Relaxed structures from a DFT study of the D513 Ni2Al3(11-20) / 7.4 Cl atoms per nm² / D513 Ni2Al3(11-20) junction

They can include metastable forms and reference structures, such as a clean host or a free molecule. Learned potentials proposed many of the starting structures, and made any amorphous part.

One of the parted halves (Al32Cl3Ni21), relaxed in r2SCAN with the first 20 atoms held:
56
Lattice="8.4749 0 0 2.8852 7.9687 0 0 0 37" pbc="T T F"
Al 6.545 0.737 6.5
Ni 0.538 1.246 6.5
Al 2.84 1.992 6.5
Ni 5.142 2.738 6.5
Al 7.61 3.247 6.5
Al 3.751 4.721 6.5
Ni 6.218 5.231 6.5
Al 8.52 5.977 6.5
Ni 10.822 6.722 6.5
Al 4.815 7.232 6.5
Al 0 0 8.503
Ni 2.302 0.746 8.503
Al 4.77 1.255 8.503
Al 9.385 2.729 8.503
Ni 3.378 3.239 8.503
Al 5.68 3.984 8.503
Ni 7.982 4.73 8.503
Al 1.975 5.239 8.503
Al 6.591 6.714 8.503
Ni 9.058 7.223 8.503
Al 3.751 4.69 10.421
Al 4.82 7.27 10.441
Al 6.561 0.739 10.513
Ni 0.534 1.251 10.522
Al 2.828 2.011 10.513
Ni 5.152 2.732 10.507
Al 7.623 3.256 10.507
Ni 6.181 5.224 10.535
Al 8.498 5.994 10.477
Ni 10.846 6.729 10.542
Al 4.75 1.309 12.432
Al 1.902 5.222 12.371
Al 6.615 6.703 12.419
Ni 2.317 0.707 12.518
Al 9.376 2.714 12.52
Al 5.745 3.884 12.54
Ni 8.016 4.737 12.544
Ni 4.298 5.925 12.462
Ni 9.009 7.216 12.513
Ni 3.376 3.323 12.552
Al 11.331 7.929 12.596
Ni 4.337 0.001 14.391
Al 6.652 0.752 14.409
Ni 0.49 1.308 14.422
Al 2.721 2.03 14.543
Al 7.594 3.248 14.483
Al 3.747 4.733 14.492
Ni 6.17 5.316 14.472
Al 8.516 5.984 14.563
Al 4.843 7.357 14.59
Ni 5.044 2.693 14.69
Cl 10.386 5.358 15.882
Al 4.594 1.142 16.378
Al 5.729 4.115 16.407
Cl 4.586 0.707 18.416
Cl 5.858 4.415 18.466

One of the parted halves (Al31Cl2Ni21), relaxed in r2SCAN with the first 20 atoms held:
54
Lattice="8.4749 0 0 2.8852 7.9687 0 0 0 37" pbc="T T F"
Al 4.483 1.405 25.11
Ni 6.951 1.915 25.11
Al 9.252 2.66 25.11
Ni 3.079 3.406 25.11
Al 5.547 3.916 25.11
Al 10.163 5.39 25.11
Ni 4.156 5.899 25.11
Al 6.458 6.645 25.11
Ni 8.759 7.39 25.11
Al 11.227 7.9 25.11
Al 6.412 0.668 27.113
Ni 8.714 1.414 27.113
Al 2.707 1.923 27.113
Al 7.323 3.398 27.113
Ni 9.791 3.907 27.113
Al 3.618 4.653 27.113
Ni 5.919 5.398 27.113
Al 8.387 5.908 27.113
Al 4.528 7.382 27.113
Ni 6.996 7.891 27.113
Al 6.457 6.646 17.12
Cl 8.385 0.224 17.707
Cl 10.118 5.096 17.707
Al 6.43 0.709 19.027
Al 3.599 4.612 19.027
Ni 5.894 5.355 18.996
Ni 7.019 7.934 18.997
Al 8.348 5.901 19.099
Al 4.566 7.389 19.098
Al 2.786 1.926 19.166
Ni 5.014 2.66 19.196
Al 7.242 3.394 19.166
Al 9.252 2.66 20.95
Ni 4.098 5.968 21.009
Al 6.457 6.644 21.034
Ni 8.816 7.321 21.009
Ni 6.929 1.949 21.065
Ni 3.101 3.371 21.065
Ni 2.125 0.655 21.174
Al 4.543 1.37 21.183
Al 5.487 3.951 21.182
Ni 7.905 4.666 21.174
Al 10.233 5.38 21.206
Al 11.157 7.91 21.206
Al 6.401 0.679 23.111
Ni 8.742 1.415 23.075
Ni 9.763 3.905 23.075
Al 3.628 4.642 23.111
Ni 5.952 5.398 23.062
Ni 6.963 7.891 23.062
Al 2.719 1.969 23.163
Al 7.31 3.352 23.163
Al 8.402 5.953 23.178
Al 4.513 7.337 23.178

One of the parted halves (Al33Cl3Ni21), relaxed in r2SCAN with the first 20 atoms held:
57
Lattice="8.4749 0 0 2.8852 7.9687 0 0 0 37" pbc="T T F"
Al 6.545 0.737 6.5
Ni 0.538 1.246 6.5
Al 2.84 1.992 6.5
Ni 5.142 2.738 6.5
Al 7.61 3.247 6.5
Al 3.751 4.721 6.5
Ni 6.218 5.231 6.5
Al 8.52 5.977 6.5
Ni 10.822 6.722 6.5
Al 4.815 7.232 6.5
Al 0 0 8.503
Ni 2.302 0.746 8.503
Al 4.77 1.255 8.503
Al 9.385 2.729 8.503
Ni 3.378 3.239 8.503
Al 5.68 3.984 8.503
Ni 7.982 4.73 8.503
Al 1.975 5.239 8.503
Al 6.591 6.714 8.503
Ni 9.058 7.223 8.503
Al 3.754 4.683 10.414
Al 4.829 7.271 10.443
Al 6.559 0.741 10.513
Ni 0.53 1.254 10.504
Al 2.835 2.009 10.515
Ni 5.161 2.733 10.516
Al 7.626 3.258 10.518
Al 8.49 5.994 10.485
Ni 10.835 6.729 10.519
Ni 6.18 5.22 10.551
Al 4.747 1.291 12.446
Al 1.922 5.211 12.354
Ni 4.271 5.93 12.426
Ni 2.31 0.696 12.507
Al 9.397 2.709 12.519
Ni 3.4 3.31 12.541
Al 6.614 6.67 12.485
Ni 9.027 7.212 12.51
Al 5.765 3.899 12.585
Ni 8.037 4.726 12.563
Al 11.328 7.94 12.564
Al 6.676 0.78 14.397
Ni 0.509 1.306 14.421
Al 2.744 1.994 14.55
Al 7.645 3.247 14.518
Al 3.821 4.714 14.471
Al 8.654 5.944 14.548
Al 4.762 7.305 14.478
Ni 7.319 7.925 14.458
Ni 5.013 2.666 14.675
Ni 6.339 5.292 14.714
Cl 2.005 5.325 15.904
Al 4.648 1.197 16.514
Al 5.775 3.905 16.526
Al 6.461 6.843 16.514
Cl 5.987 2.204 18.142
Cl 5.523 5.504 18.212

One of the parted halves (Al30Cl2Ni21), relaxed in r2SCAN with the first 20 atoms held:
53
Lattice="8.4749 0 0 2.8852 7.9687 0 0 0 37" pbc="T T F"
Al 4.483 1.405 25.11
Ni 6.951 1.915 25.11
Al 9.252 2.66 25.11
Ni 3.079 3.406 25.11
Al 5.547 3.916 25.11
Al 10.163 5.39 25.11
Ni 4.156 5.899 25.11
Al 6.458 6.645 25.11
Ni 8.759 7.39 25.11
Al 11.227 7.9 25.11
Al 6.412 0.668 27.113
Ni 8.714 1.414 27.113
Al 2.707 1.923 27.113
Al 7.323 3.398 27.113
Ni 9.791 3.907 27.113
Al 3.618 4.653 27.113
Ni 5.919 5.398 27.113
Al 8.387 5.908 27.113
Al 4.528 7.382 27.113
Ni 6.996 7.891 27.113
Cl 8.381 0.225 17.722
Cl 10.129 5.097 17.721
Al 6.41 0.705 19.034
Al 3.622 4.616 19.034
Al 8.278 5.934 19.028
Al 4.639 7.356 19.029
Al 2.789 1.936 19.147
Al 7.243 3.386 19.147
Ni 5.016 2.66 19.212
Ni 5.924 5.34 19.152
Ni 6.993 7.951 19.152
Al 9.253 2.661 20.933
Ni 4.102 5.98 21.008
Ni 8.814 7.31 21.008
Ni 6.938 1.949 21.069
Ni 3.092 3.372 21.069
Al 6.458 6.645 21.095
Ni 2.149 0.647 21.154
Al 4.546 1.371 21.188
Al 5.484 3.951 21.188
Ni 7.882 4.675 21.153
Al 10.226 5.38 21.177
Al 11.164 7.91 21.177
Al 6.413 0.671 23.107
Ni 8.755 1.414 23.057
Ni 9.751 3.907 23.058
Al 3.617 4.65 23.107
Ni 5.944 5.39 23.084
Ni 6.971 7.9 23.084
Al 2.718 1.97 23.162
Al 7.312 3.352 23.162
Al 8.401 5.951 23.174
Al 4.514 7.339 23.174

One of the parted halves (Al32Cl3Ni21), relaxed in r2SCAN with the first 20 atoms held:
56
Lattice="8.4749 0 0 2.8852 7.9687 0 0 0 37" pbc="T T F"
Al 6.545 0.737 6.5
Ni 0.538 1.246 6.5
Al 2.84 1.992 6.5
Ni 5.142 2.738 6.5
Al 7.61 3.247 6.5
Al 3.751 4.721 6.5
Ni 6.218 5.231 6.5
Al 8.52 5.977 6.5
Ni 10.822 6.722 6.5
Al 4.815 7.232 6.5
Al 0 0 8.503
Ni 2.302 0.746 8.503
Al 4.77 1.255 8.503
Al 9.385 2.729 8.503
Ni 3.378 3.239 8.503
Al 5.68 3.984 8.503
Ni 7.982 4.73 8.503
Al 1.975 5.239 8.503
Al 6.591 6.714 8.503
Ni 9.058 7.223 8.503
Al 3.758 4.689 10.416
Al 6.553 0.735 10.52
Ni 0.519 1.253 10.505
Al 2.826 2.012 10.511
Ni 5.153 2.719 10.494
Al 7.625 3.254 10.501
Ni 6.188 5.231 10.541
Al 8.5 5.997 10.487
Ni 10.849 6.727 10.53
Al 4.828 7.274 10.453
Al 1.938 5.217 12.371
Ni 2.296 0.727 12.486
Al 4.747 1.27 12.477
Al 9.379 2.73 12.533
Ni 3.387 3.311 12.522
Al 5.768 3.869 12.507
Ni 8.029 4.739 12.549
Ni 4.316 5.906 12.467
Al 6.631 6.726 12.474
Ni 9.02 7.202 12.541
Al 11.334 7.936 12.572
Al 6.7 0.731 14.422
Ni 0.524 1.327 14.413
Al 2.798 1.983 14.536
Ni 5.102 2.657 14.494
Al 7.525 3.228 14.53
Al 3.858 4.66 14.543
Ni 6.207 5.301 14.463
Al 8.652 5.907 14.548
Al 4.783 7.333 14.486
Ni 7.336 7.892 14.706
Cl 2.013 5.272 15.897
Al 4.807 1.471 16.426
Al 6.592 6.47 16.405
Cl 5.026 1.719 18.483
Cl 6.388 6.191 18.46

One of the parted halves (Al31Cl2Ni21), relaxed in r2SCAN with the first 20 atoms held:
54
Lattice="8.4749 0 0 2.8852 7.9687 0 0 0 37" pbc="T T F"
Al 4.483 1.405 25.11
Ni 6.951 1.915 25.11
Al 9.252 2.66 25.11
Ni 3.079 3.406 25.11
Al 5.547 3.916 25.11
Al 10.163 5.39 25.11
Ni 4.156 5.899 25.11
Al 6.458 6.645 25.11
Ni 8.759 7.39 25.11
Al 11.227 7.9 25.11
Al 6.412 0.668 27.113
Ni 8.714 1.414 27.113
Al 2.707 1.923 27.113
Al 7.323 3.398 27.113
Ni 9.791 3.907 27.113
Al 3.618 4.653 27.113
Ni 5.919 5.398 27.113
Al 8.387 5.908 27.113
Al 4.528 7.382 27.113
Ni 6.996 7.891 27.113
Cl 5.49 3.82 15.153
Al 5.391 3.941 17.234
Cl 8.291 0.012 17.695
Al 6.426 0.665 19.028
Al 4.604 7.333 19.027
Al 2.764 1.991 19.1
Ni 5.068 2.636 19.126
Al 3.565 4.631 19.108
Ni 5.88 5.312 19.051
Al 8.216 5.934 19.093
Ni 4.072 0.016 19.152
Al 7.375 3.382 19.156
Al 9.26 2.646 20.958
Ni 8.801 7.333 21.02
Ni 2.151 0.651 21.124
Ni 6.952 1.94 21.067
Ni 3.102 3.347 21.098
Al 10.204 5.365 21.068
Ni 4.109 5.992 21.056
Al 6.454 6.625 21.082
Al 4.546 1.373 21.172
Al 5.494 3.952 21.157
Ni 7.871 4.636 21.228
Al 11.158 7.895 21.212
Ni 9.76 3.911 23.046
Al 6.401 0.68 23.11
Ni 8.756 1.409 23.07
Al 3.607 4.667 23.102
Ni 5.944 5.387 23.096
Ni 6.961 7.903 23.08
Al 2.717 1.963 23.17
Al 7.305 3.345 23.177
Al 8.412 5.959 23.168
Al 4.525 7.345 23.177

One of the parted halves (Al31Cl2Ni21), relaxed in r2SCAN with the first 20 atoms held:
54
Lattice="8.4749 0 0 2.8852 7.9687 0 0 0 37" pbc="T T F"
Al 6.545 0.737 6.5
Ni 0.538 1.246 6.5
Al 2.84 1.992 6.5
Ni 5.142 2.738 6.5
Al 7.61 3.247 6.5
Al 3.751 4.721 6.5
Ni 6.218 5.231 6.5
Al 8.52 5.977 6.5
Ni 10.822 6.722 6.5
Al 4.815 7.232 6.5
Al 0 0 8.503
Ni 2.302 0.746 8.503
Al 4.77 1.255 8.503
Al 9.385 2.729 8.503
Ni 3.378 3.239 8.503
Al 5.68 3.984 8.503
Ni 7.982 4.73 8.503
Al 1.975 5.239 8.503
Al 6.591 6.714 8.503
Ni 9.058 7.223 8.503
Al 3.75 4.69 10.419
Al 4.822 7.271 10.445
Al 6.561 0.736 10.513
Ni 0.532 1.247 10.538
Al 2.824 2.009 10.509
Ni 5.15 2.729 10.491
Al 7.627 3.253 10.508
Ni 6.184 5.228 10.535
Al 8.5 6.001 10.479
Ni 10.854 6.73 10.546
Al 4.762 1.302 12.434
Al 1.902 5.223 12.37
Al 6.616 6.707 12.435
Ni 2.311 0.708 12.512
Al 9.399 2.718 12.543
Ni 3.363 3.316 12.521
Al 5.74 3.894 12.509
Ni 8.016 4.737 12.534
Ni 4.289 5.921 12.467
Ni 9.015 7.211 12.518
Al 11.313 7.936 12.622
Ni 4.308 0.006 14.367
Ni 0.511 1.309 14.437
Al 7.571 3.229 14.443
Al 6.604 0.765 14.474
Ni 5.088 2.704 14.525
Al 3.73 4.686 14.489
Ni 6.154 5.289 14.481
Al 2.821 1.961 14.594
Al 8.493 5.985 14.56
Al 4.834 7.327 14.561
Cl 10.374 5.341 15.872
Al 5.682 3.986 16.36
Cl 5.745 4.034 18.445

One of the parted halves (Al32Cl3Ni21), relaxed in r2SCAN with the first 20 atoms held:
56
Lattice="8.4749 0 0 2.8852 7.9687 0 0 0 37" pbc="T T F"
Al 4.483 1.405 25.11
Ni 6.951 1.915 25.11
Al 9.252 2.66 25.11
Ni 3.079 3.406 25.11
Al 5.547 3.916 25.11
Al 10.163 5.39 25.11
Ni 4.156 5.899 25.11
Al 6.458 6.645 25.11
Ni 8.759 7.39 25.11
Al 11.227 7.9 25.11
Al 6.412 0.668 27.113
Ni 8.714 1.414 27.113
Al 2.707 1.923 27.113
Al 7.323 3.398 27.113
Ni 9.791 3.907 27.113
Al 3.618 4.653 27.113
Ni 5.919 5.398 27.113
Al 8.387 5.908 27.113
Al 4.528 7.382 27.113
Ni 6.996 7.891 27.113
Cl 4.697 1.962 15.145
Cl 6.155 6.23 15.1
Al 4.716 1.512 17.181
Al 6.332 6.516 17.158
Cl 10.219 5.255 17.683
Ni 7.119 7.921 18.823
Al 3.613 4.657 19.029
Al 6.509 0.686 19.099
Al 7.264 3.329 19.109
Ni 5.955 5.315 19.102
Al 8.395 5.91 19.072
Al 4.594 7.397 19.13
Al 2.687 1.905 19.163
Ni 4.97 2.689 19.155
Al 9.245 2.68 20.958
Ni 4.128 5.945 21.034
Al 6.46 6.695 21.044
Ni 8.811 7.296 21.041
Al 4.529 1.341 21.134
Ni 6.922 1.971 21.1
Ni 3.086 3.373 21.059
Ni 7.875 4.676 21.118
Al 11.175 7.915 21.099
Ni 2.128 0.693 21.25
Al 5.487 3.938 21.195
Al 10.247 5.391 21.235
Al 6.413 0.659 23.103
Ni 8.738 1.413 23.054
Ni 9.753 3.911 23.07
Al 3.636 4.637 23.115
Ni 5.961 5.394 23.074
Ni 6.967 7.9 23.081
Al 2.728 1.977 23.177
Al 7.316 3.363 23.172
Al 8.391 5.948 23.174
Al 4.505 7.329 23.176
